Relaxed point defects in Mg3Be4Te7 (P21)

Each is one defect in a periodic cell, named by the atoms that it adds and removes. Nearby atoms may have rearranged, and its site needn't be the most stable one. Unless it was free, the lattice is the bulk crystal's, which may come from another functional.

Li in place of one Be atom (Be31LiMg24Te56, charge -1), relaxed in r2SCAN:
112
Lattice="-14.6028 0 -0.0042 -3.6467 0 14.947 -7.3014 13.8533 -0.0021" pbc="T T T"
Te -14.168 2.466 0.9
Te -6.879 2.466 0.911
Te -14.175 9.391 0.913
Te -6.867 9.389 0.906
Mg -11.574 3.447 1.024
Mg -4.291 3.44 1.016
Mg -18.881 10.384 1.011
Mg -11.591 10.385 1.013
Be -14.055 0.012 1.087
Be -6.763 0.01 1.118
Be -14.051 6.943 1.092
Be -6.752 6.939 1.097
Te -18.998 13.152 1.236
Te -11.694 6.224 1.3
Te -4.398 6.204 1.3
Te -11.705 13.15 1.313
Te -15.336 6.206 3.061
Te -8.041 6.223 3.07
Te -15.349 13.158 3.086
Te -8.041 13.163 3.069
Be -3.092 0.014 3.29
Mg -15.222 3.434 3.291
Mg -7.948 3.443 3.295
Be -17.691 6.922 3.273
Be -10.395 6.968 3.278
Mg -15.245 10.392 3.29
Mg -7.917 10.396 3.287
Be -17.734 13.841 3.251
Te -10.537 2.468 3.4
Te -3.222 2.478 3.396
Te -17.82 9.365 3.369
Te -10.51 9.422 3.379
Te -18.692 12.793 5.205
Te -18.625 5.954 5.348
Te -11.33 6.003 5.334
Be -11.454 3.517 5.442
Be -4.176 3.457 5.439
Mg -13.966 6.907 5.393
Mg -6.654 6.913 5.396
Be -18.786 10.369 5.386
Be -11.47 10.389 5.426
Te -11.323 12.883 5.35
Mg -21.231 13.83 5.395
Mg -13.971 13.83 5.443
Te -13.829 2.783 5.613
Te -6.544 2.784 5.613
Te -13.831 9.675 5.585
Te -6.553 9.678 5.608
Te -17.5 2.495 7.311
Te -10.176 2.659 7.293
Te -17.49 9.436 7.297
Te -10.205 9.439 7.314
Li -10.335 0.009 7.39
Be -17.613 6.94 7.388
Be -10.316 6.934 7.392
Be -10.301 13.838 7.394
Be -15.227 3.45 7.55
Be -7.935 3.518 7.548
Be -15.184 10.374 7.544
Te -15.348 5.956 7.627
Te -8.031 6.008 7.63
Be -7.928 10.383 7.552
Te -22.641 12.882 7.626
Te -15.222 12.806 7.653
Te -18.999 6.241 9.33
Te -11.703 6.248 9.337
Te -11.654 13.169 9.359
Mg -4.299 3.449 9.534
Mg -11.577 3.451 9.514
Be -14.071 6.922 9.506
Be -6.768 6.947 9.504
Mg -18.886 10.41 9.538
Mg -11.597 10.386 9.538
Te -19.115 13.141 9.47
Be -14.035 13.82 9.488
Te -14.222 2.483 9.595
Te -6.917 2.485 9.574
Te -21.516 9.425 9.593
Te -14.212 9.398 9.593
Be -21.421 13.825 9.561
Te -15.023 5.939 11.541
Te -7.721 5.942 11.536
Te -15.026 12.865 11.535
Be -15.15 3.482 11.645
Be -7.845 3.477 11.638
Be -15.151 10.406 11.646
Te -22.404 12.858 11.577
Mg -3.049 0.009 11.702
Mg -17.612 6.916 11.655
Mg -10.315 6.913 11.653
Be -22.466 10.405 11.653
Mg -17.635 13.836 11.665
Te -17.514 2.782 11.865
Te -10.202 2.77 11.866
Te -17.502 9.677 11.869
Te -10.217 9.678 11.869
Te -13.844 2.766 13.628
Te -6.547 2.759 13.631
Te -21.147 9.674 13.624
Te -13.851 9.677 13.632
Be -18.797 3.483 13.846
Be -11.485 3.48 13.841
Be -18.79 10.402 13.843
Be -11.498 10.4 13.846
Mg -21.266 6.912 13.912
Mg -13.961 6.914 13.915
Mg -21.245 13.848 13.883
Mg -13.99 13.841 13.915
Te -18.679 5.933 14.032
Te -11.374 5.933 14.034
Te -18.668 12.848 14.058
Te -11.417 12.848 14.055
